Relaxed surfaces of Hf4C2N (C2/m)

Miller indices refer to the conventional cell with roughly a = 12.1 Å, b = 3.3 Å, c = 5.6 Å, beta = 117.3°. A slab's termination, or an adsorbate's site, needn't be the most stable one. Unless it was free, the lattice is the bulk crystal's, which may come from another functional.

A (100) slab (6 C, 12 Hf and 3 N atoms), relaxed in r2SCAN with the first 7 atoms held:
21
Lattice="3.2491 0 0 0 5.5814 0 0 0 29.6927" pbc="T T F"
N 1.625 2.828 12.857
Hf 0 3.729 14.233
Hf 1.625 1.032 14.251
C 0 0.064 15.43
C 1.625 2.838 15.639
Hf 0 1.87 16.819
Hf 1.625 4.754 16.836
N 0 0.059 7.84
Hf 1.625 0.873 8.825
Hf 0 3.894 8.958
C 1.625 2.868 10.015
C 0 0.028 10.422
Hf 0 1.947 11.507
Hf 1.625 4.664 11.516
N 0 0.064 18.225
Hf 1.625 0.977 19.548
Hf 0 3.861 19.583
C 1.625 2.878 20.869
C 0 0.087 21.018
Hf 0 1.99 22.082
Hf 1.625 4.712 22.129

A (201) slab (8 C, 16 Hf and 4 N atoms), relaxed in r2SCAN with the first 11 atoms held:
28
Lattice="3.2491 0 0 1.6245 9.9079 0 0 0 26.369" pbc="T T F"
Hf 1.625 1.748 10.986
N 3.249 9.391 11.188
Hf 3.249 7.126 11.39
C 1.625 5.674 11.859
Hf 3.249 4.164 12.56
Hf 1.625 9.405 12.834
C 3.249 7.895 13.535
Hf 1.625 6.443 14.004
N 1.625 4.178 14.206
Hf 1.625 1.914 14.408
C 3.249 0.462 14.877
Hf 3.249 6.625 8.118
N 3.249 4.641 8.249
Hf 3.249 2.429 8.455
C 1.625 0.978 8.769
C 1.625 7.138 9.411
Hf 1.625 9.4 9.642
Hf 1.625 4.678 9.872
C 3.249 3.188 10.551
Hf 3.249 8.853 15.569
Hf 3.249 4.264 15.811
C 1.625 2.737 16.532
Hf 3.249 1.294 16.98
N 1.625 8.85 17.296
Hf 1.625 6.551 17.575
C 3.249 5.066 18.085
Hf 1.625 3.606 18.469
Hf 3.249 9.125 18.576

A (101) slab (12 C, 24 Hf and 6 N atoms), relaxed in r2SCAN:
42
Lattice="3.2491 0 0 0 15.4185 0 0 0 25.3401" pbc="T T F"
Hf 0 9.255 7.609
C 1.625 0.328 7.698
Hf 0 1.814 7.722
C 1.625 7.72 7.728
N 0 4.083 7.96
Hf 0 6.166 8.082
Hf 0 14.146 8.243
Hf 1.625 3.7 9.486
Hf 1.625 11.421 9.483
C 0 9.893 9.644
N 1.625 13.721 9.662
C 0 2.097 9.895
Hf 1.625 0.568 10.078
Hf 1.625 8.242 10.107
Hf 0 5.771 11.45
Hf 0 13.429 11.371
C 1.625 4.252 11.646
N 0 8.033 11.682
C 1.625 11.822 11.729
Hf 0 10.282 11.922
Hf 0 2.639 12.044
Hf 1.625 7.715 13.296
Hf 1.625 0.072 13.418
C 0 13.95 13.611
N 1.625 2.321 13.658
C 0 6.102 13.694
Hf 1.625 4.583 13.89
Hf 1.625 12.344 13.969
Hf 0 2.112 15.233
Hf 0 9.786 15.262
C 1.625 8.257 15.445
C 1.625 0.461 15.696
N 0 12.052 15.678
Hf 0 6.654 15.854
Hf 0 14.352 15.857
Hf 1.625 11.626 17.097
Hf 1.625 4.188 17.258
N 1.625 6.271 17.38
C 0 2.634 17.612
Hf 1.625 8.54 17.618
C 0 10.026 17.642
Hf 1.625 1.099 17.731
